Relaxed surfaces of TaGe2 (I4/mmm)

Miller indices refer to the conventional cell with roughly a = 3.4 Å, c = 8.6 Å. A slab's termination, or an adsorbate's site, needn't be the most stable one. Unless it was free, the lattice is the bulk crystal's, which may come from another functional.

A (001) slab (4 Ge and 2 Ta atoms), relaxed in RPBE:
6
Lattice="3.4211 0 0 0 3.4211 0 0 0 22.0046" pbc="T T F"
Ge 0 0 7.596
Ta 1.711 1.711 8.858
Ge 0 0 10.279
Ge 1.711 1.711 11.726
Ta 0 0 13.146
Ge 1.711 1.711 14.409

A (001) slab with H added as an adsorbate (16 Ge, 1 H and 8 Ta atoms), relaxed in RPBE with the first 12 atoms held:
25
Lattice="6.8422 0 0 0 6.8422 0 0 0 22.0046" pbc="T T F"
Ge 0 0 6.346
Ge 3.421 0 6.346
Ge 0 3.421 6.346
Ge 3.421 3.421 6.346
Ta 1.711 1.711 7.608
Ta 5.132 1.711 7.608
Ta 1.711 5.132 7.608
Ta 5.132 5.132 7.608
Ge 0 0 9.029
Ge 3.421 0 9.029
Ge 0 3.421 9.029
Ge 3.421 3.421 9.029
Ge 1.711 1.711 10.442
Ge 5.134 1.712 10.466
Ge 1.712 5.134 10.466
Ge 5.134 5.134 10.508
Ta 0.023 0.023 11.882
Ta 3.403 0.024 11.881
Ta 0.024 3.403 11.881
Ta 3.403 3.403 11.88
Ge 5.134 1.714 13.141
Ge 1.714 5.134 13.141
Ge 5.134 5.134 13.198
Ge 1.714 1.714 13.308
H 1.713 1.713 14.873

A (001) slab with H added as an adsorbate (16 Ge, 1 H and 8 Ta atoms), relaxed in RPBE with the first 12 atoms held:
25
Lattice="6.8422 0 0 0 6.8422 0 0 0 22.0046" pbc="T T F"
Ge 0 0 6.346
Ge 3.421 0 6.346
Ge 0 3.421 6.346
Ge 3.421 3.421 6.346
Ta 1.711 1.711 7.608
Ta 5.132 1.711 7.608
Ta 1.711 5.132 7.608
Ta 5.132 5.132 7.608
Ge 0 0 9.029
Ge 3.421 0 9.029
Ge 0 3.421 9.029
Ge 3.421 3.421 9.029
Ge 1.696 1.696 10.485
Ge 5.146 1.696 10.485
Ge 1.696 5.146 10.485
Ge 5.146 5.146 10.485
Ta 3.421 3.421 11.787
Ta 0 0 11.983
Ta 3.421 0 11.959
Ta 0 3.421 11.959
Ge 1.739 1.739 13.175
Ge 5.103 1.739 13.175
Ge 1.739 5.103 13.175
Ge 5.103 5.103 13.175
H 0 0 13.798

A (001) slab with Cl added as an adsorbate (1 Cl, 16 Ge and 8 Ta atoms), relaxed in RPBE with the first 12 atoms held:
25
Lattice="6.8422 0 0 0 6.8422 0 0 0 22.0046" pbc="T T F"
Ge 0 0 6.346
Ge 3.421 0 6.346
Ge 0 3.421 6.346
Ge 3.421 3.421 6.346
Ta 1.711 1.711 7.608
Ta 5.132 1.711 7.608
Ta 1.711 5.132 7.608
Ta 5.132 5.132 7.608
Ge 0 0 9.029
Ge 3.421 0 9.029
Ge 0 3.421 9.029
Ge 3.421 3.421 9.029
Ge 1.711 1.711 10.441
Ge 5.132 1.712 10.464
Ge 1.712 5.132 10.464
Ge 5.131 5.131 10.501
Ta 0.016 0.016 11.875
Ta 3.408 0.017 11.876
Ta 0.017 3.408 11.876
Ta 3.408 3.408 11.878
Ge 5.134 1.712 13.14
Ge 1.712 5.134 13.14
Ge 5.134 5.134 13.193
Ge 1.712 1.712 13.273
Cl 1.709 1.709 15.524

A (001) slab with Cl added as an adsorbate (1 Cl, 16 Ge and 8 Ta atoms), relaxed in RPBE with the first 12 atoms held:
25
Lattice="6.8422 0 0 0 6.8422 0 0 0 22.0046" pbc="T T F"
Ge 0 0 6.346
Ge 3.421 0 6.346
Ge 0 3.421 6.346
Ge 3.421 3.421 6.346
Ta 1.711 1.711 7.608
Ta 5.132 1.711 7.608
Ta 1.711 5.132 7.608
Ta 5.132 5.132 7.608
Ge 0 0 9.029
Ge 3.421 0 9.029
Ge 0 3.421 9.029
Ge 3.421 3.421 9.029
Ge 1.743 1.711 10.478
Ge 5.099 1.711 10.478
Ge 1.723 5.132 10.458
Ge 5.119 5.132 10.458
Ta 0 0.016 11.817
Ta 0 3.405 11.817
Ta 3.421 3.456 11.935
Ta 3.421 6.807 11.935
Ge 1.704 1.711 13.159
Ge 5.138 1.711 13.159
Ge 1.582 5.132 13.212
Ge 5.26 5.132 13.212
Cl 0 5.132 15.355
